Relaxed structures: P21/c MoO2(10-1) on Pnma SnS(100)

4 cells of MoO2(10-1) on 6 of SnS(100), with [010] along [012]; the film is strained by −0.3% and −2.6% in the plane and +1.5% along its normal. The learned potential PET-MAD placed the film on the substrate, for up to three pairs of terminations. DFT then relaxed up to 6 Å on each side of the interface, with the rest of the substrate held and the rest of the film rigid, and the same atoms of each slab alone.

The interface (40 Mo, 80 O, 48 S and 48 Sn atoms), relaxed in r2SCAN+rVV10:
216
Lattice="3.9622 8.8518 0 -7.9245 8.8518 0 0 0 50.4" pbc="T T F"
Sn -0.995 3.968 7.688
Sn -4.958 8.394 7.688
Sn -0.995 8.394 7.688
Sn 2.967 8.394 7.688
Sn -4.958 12.82 7.688
Sn -0.995 12.82 7.688
S 0.986 2.235 8.052
S -2.977 6.661 8.052
S 0.986 6.661 8.052
S -2.977 11.087 8.052
S 0.986 11.087 8.052
S -2.977 15.512 8.052
S -0.997 4.435 10.252
S -4.96 8.861 10.252
S -0.997 8.861 10.252
S 2.965 8.861 10.252
S -4.96 13.287 10.252
S -0.997 13.287 10.252
Sn -2.982 6.165 10.6
Sn 0.98 6.165 10.6
Sn -6.944 10.591 10.6
Sn -2.982 10.591 10.6
Sn 0.98 10.591 10.6
Sn -2.982 15.017 10.6
Sn -0.991 2.769 13.299
Sn -4.953 7.195 13.299
Sn -0.991 7.195 13.299
Sn 2.972 7.195 13.299
Sn -4.953 11.621 13.299
Sn -0.991 11.621 13.299
S -2.972 4.495 13.645
S 0.991 4.495 13.645
S -6.934 8.921 13.645
S -2.972 8.921 13.645
S 0.991 8.921 13.645
S -2.972 13.347 13.645
S -0.991 2.282 15.889
S -4.953 6.708 15.889
S -0.991 6.708 15.889
S 2.972 6.708 15.889
S -4.953 11.134 15.889
S -0.991 11.134 15.889
Sn -2.972 4.982 16.235
Sn 0.991 4.983 16.235
Sn -6.934 9.408 16.235
Sn -2.972 9.408 16.235
Sn 0.991 9.408 16.235
Sn -2.972 13.834 16.235
Sn -0.991 3.869 18.881
Sn -4.953 8.295 18.881
Sn -0.991 8.295 18.881
Sn 2.972 8.295 18.881
Sn -4.953 12.721 18.881
Sn -0.991 12.721 18.881
S -2.972 6.569 19.227
S 0.991 6.57 19.227
S -6.934 10.995 19.227
S -2.972 10.995 19.227
S 0.991 10.995 19.227
S -2.972 15.421 19.227
S -0.991 4.356 21.471
S -4.953 8.782 21.471
S -0.991 8.782 21.471
S 2.972 8.782 21.471
S -4.953 13.208 21.471
S -0.991 13.208 21.471
Sn -2.972 6.082 21.817
Sn 0.991 6.082 21.817
Sn -6.934 10.508 21.817
Sn -2.972 10.508 21.817
Sn 0.991 10.508 21.817
Sn -2.972 14.934 21.817
Sn -0.993 2.73 24.478
Sn -1.012 7.126 24.502
Sn 3.002 7.149 24.456
Sn -4.983 7.155 24.52
Sn -4.939 11.587 24.479
Sn -1.014 11.551 24.527
S -2.995 4.446 24.723
S -2.98 8.87 24.734
S 0.991 8.854 24.739
S 0.987 4.468 24.807
S -6.944 8.896 24.872
S -2.959 13.288 24.853
S -1.007 2.309 27.023
S 2.981 6.674 26.978
S -4.948 11.126 26.998
S -4.973 6.686 27.063
S -1.015 6.673 27.073
S -0.982 11.019 27.091
Sn 1.016 9.264 27.339
Sn -3.014 4.838 27.367
Sn 0.998 4.937 27.385
Sn -2.984 9.291 27.385
Sn -6.931 9.47 27.473
Sn -2.979 13.843 27.504
O 0.49 2.905 30.013
O -2.012 4.162 29.983
O -4.425 5.212 29.976
O 2.481 7.426 29.99
O -0.062 8.562 29.999
O -2.453 9.687 29.978
O -5.038 10.681 30.033
O -3.033 15.159 29.978
Mo -0.631 3.828 31.293
Mo 1.35 8.262 31.3
Mo -3.603 10.477 31.307
Mo -1.617 14.902 31.283
Mo -3.129 4.911 31.385
Mo -1.154 9.343 31.39
Mo -6.116 11.527 31.403
Mo -4.128 15.976 31.374
O -1.363 5.512 32.038
O -6.314 7.728 32.018
O 0.613 9.938 32.046
O -4.336 12.159 32.019
O 1.092 4.406 32.065
O -3.852 6.617 32.08
O 3.073 8.831 32.086
O -1.868 11.059 32.077
O -1.151 2.675 32.621
O 0.83 7.097 32.613
O -4.116 9.315 32.626
O -2.137 13.745 32.608
O -1.711 8.114 32.697
O -6.665 10.32 32.714
O 0.274 12.54 32.696
O -4.681 14.755 32.687
Mo -0.764 6.521 33.695
Mo -5.716 8.727 33.698
Mo 1.215 10.95 33.699
Mo -3.734 13.166 33.691
Mo -0.529 1.137 33.773
Mo 1.458 5.564 33.764
Mo -3.493 7.775 33.77
Mo -1.515 12.208 33.765
O -2.546 6.185 34.638
O -7.501 8.396 34.637
O -0.57 10.616 34.638
O -5.519 12.825 34.632
O -0.144 4.999 34.784
O -5.098 7.208 34.785
O 1.832 9.427 34.788
O -3.119 11.641 34.78
O -2.362 3.348 35.074
O -0.38 7.774 35.07
O -5.334 9.982 35.073
O -3.352 14.414 35.069
O 0.101 2.352 35.179
O 2.083 6.778 35.173
O -2.87 8.99 35.179
O -0.889 13.418 35.176
Mo -3.031 4.91 36.096
Mo -1.05 9.335 36.096
Mo -6.003 11.549 36.096
Mo -4.022 15.974 36.096
Mo -0.839 3.85 36.237
Mo 1.142 8.276 36.237
Mo -3.811 10.489 36.237
Mo -1.83 14.915 36.237
O 0.962 4.157 37.19
O -3.991 6.37 37.19
O 2.943 8.582 37.19
O -2.01 10.795 37.19
O -1.53 5.358 37.322
O -6.483 7.571 37.322
O 0.451 9.784 37.322
O -4.502 11.997 37.322
O -1.739 8.132 37.511
O -6.692 10.345 37.511
O 0.242 12.558 37.511
O -4.71 14.771 37.511
O -1.334 2.535 37.651
O 0.647 6.961 37.651
O -4.306 9.174 37.651
O -2.325 13.6 37.651
Mo -0.378 0.978 38.549
Mo 1.603 5.403 38.549
Mo -3.349 7.616 38.549
Mo -1.368 12.042 38.549
Mo -1.099 6.668 38.652
Mo -6.052 8.881 38.652
Mo 0.882 11.094 38.652
Mo -4.071 13.307 38.652
O -0.131 5.108 39.689
O -5.084 7.321 39.689
O 1.85 9.534 39.689
O -3.103 11.747 39.689
O -2.686 6.189 39.798
O -0.705 10.615 39.798
O -5.657 12.828 39.798
O -3.676 17.254 39.798
O 0.033 2.239 40.076
O 2.014 6.665 40.076
O -2.938 8.878 40.076
O -0.957 13.304 40.076
O -2.445 3.409 40.191
O -0.464 7.835 40.191
O -5.417 10.048 40.191
O -3.436 14.474 40.191
Mo -0.663 3.866 40.983
Mo 1.318 8.291 40.983
Mo -3.635 10.504 40.983
Mo -1.653 14.93 40.983
Mo -3.301 5.002 41.08
Mo -1.32 9.428 41.08
Mo -6.273 11.641 41.08
Mo -4.292 16.067 41.08
O -1.79 4.787 42.235
O 0.191 9.212 42.235
O -4.762 11.425 42.235
O -2.781 15.851 42.235
O 0.477 3.379 42.441
O -4.475 5.592 42.441
O 2.458 7.805 42.441
O -2.494 10.018 42.441

The strained slab of P21/c MoO2(10-1) alone (40 Mo and 80 O atoms), relaxed in r2SCAN+rVV10:
120
Lattice="3.9622 8.8518 0 -7.9245 8.8518 0 0 0 25.6" pbc="T T F"
O 0.487 2.985 6.646
O -4.466 5.198 6.646
O 2.468 7.411 6.646
O -2.485 9.624 6.646
O -2.056 4.122 6.651
O -0.075 8.548 6.651
O -5.028 10.761 6.651
O -3.047 15.186 6.651
Mo -0.643 3.859 7.924
Mo 1.338 8.285 7.924
Mo -3.614 10.498 7.924
Mo -1.633 14.924 7.924
Mo -3.145 4.93 8.025
Mo -1.164 9.356 8.025
Mo -6.117 11.569 8.025
Mo -4.136 15.995 8.025
O 1.086 4.437 8.706
O -1.371 5.546 8.656
O -3.866 6.65 8.706
O -6.324 7.759 8.656
O 3.067 8.863 8.706
O 0.61 9.972 8.656
O -1.885 11.076 8.706
O -4.343 12.185 8.656
O -1.155 2.706 9.257
O 0.826 7.132 9.257
O -1.721 8.135 9.336
O -4.127 9.345 9.257
O -6.673 10.348 9.336
O 0.261 12.561 9.336
O -2.146 13.771 9.257
O -4.692 14.774 9.336
Mo -0.774 6.543 10.326
Mo -5.727 8.756 10.326
Mo 1.207 10.969 10.326
Mo -3.746 13.182 10.326
Mo -0.538 1.159 10.398
Mo 1.443 5.585 10.398
Mo -3.509 7.798 10.398
Mo -1.528 12.224 10.398
O -2.559 6.205 11.268
O -7.512 8.418 11.268
O -0.578 10.631 11.268
O -5.53 12.844 11.268
O -0.157 5.019 11.414
O -5.11 7.231 11.414
O 1.824 9.444 11.414
O -3.129 11.657 11.414
O -2.373 3.365 11.705
O -0.392 7.791 11.705
O -5.345 10.004 11.705
O -3.364 14.429 11.705
O 0.09 2.373 11.808
O 2.071 6.799 11.808
O -2.882 9.012 11.808
O -0.901 13.438 11.808
Mo -3.043 4.93 12.728
Mo -1.062 9.356 12.728
Mo -6.015 11.569 12.728
Mo -4.034 15.995 12.728
Mo -0.851 3.87 12.868
Mo 1.13 8.296 12.868
Mo -3.823 10.509 12.868
Mo -1.842 14.935 12.868
O 0.95 4.177 13.822
O -4.003 6.39 13.822
O 2.931 8.603 13.822
O -2.022 10.816 13.822
O -1.542 5.378 13.953
O -6.495 7.591 13.953
O 0.439 9.804 13.953
O -4.513 12.017 13.953
O -1.751 8.152 14.142
O -6.704 10.365 14.142
O 0.23 12.578 14.142
O -4.722 14.791 14.142
O -1.346 2.555 14.283
O 0.635 6.981 14.283
O -4.317 9.194 14.283
O -2.336 13.62 14.283
Mo -0.39 0.998 15.181
Mo 1.591 5.424 15.181
Mo -3.361 7.637 15.181
Mo -1.38 12.062 15.181
Mo -1.111 6.688 15.284
Mo -6.064 8.901 15.284
Mo 0.87 11.114 15.284
Mo -4.083 13.327 15.284
O -0.143 5.129 16.32
O -5.096 7.341 16.32
O 1.838 9.554 16.32
O -3.115 11.767 16.32
O -2.698 6.209 16.43
O -0.717 10.635 16.43
O -5.669 12.848 16.43
O -3.688 17.274 16.43
O 0.021 2.259 16.707
O 2.002 6.685 16.707
O -2.95 8.898 16.707
O -0.969 13.324 16.707
O -2.457 3.429 16.822
O -0.476 7.855 16.822
O -5.428 10.068 16.822
O -3.447 14.494 16.822
Mo -0.675 3.886 17.614
Mo 1.306 8.312 17.614
Mo -3.647 10.525 17.614
Mo -1.665 14.95 17.614
Mo -3.313 5.022 17.712
Mo -1.332 9.448 17.712
Mo -6.285 11.661 17.712
Mo -4.304 16.087 17.712
O -1.802 4.807 18.867
O 0.179 9.233 18.867
O -4.774 11.446 18.867
O -2.793 15.871 18.867
O 0.466 3.4 19.073
O -4.487 5.613 19.073
O 2.447 7.826 19.073
O -2.506 10.039 19.073
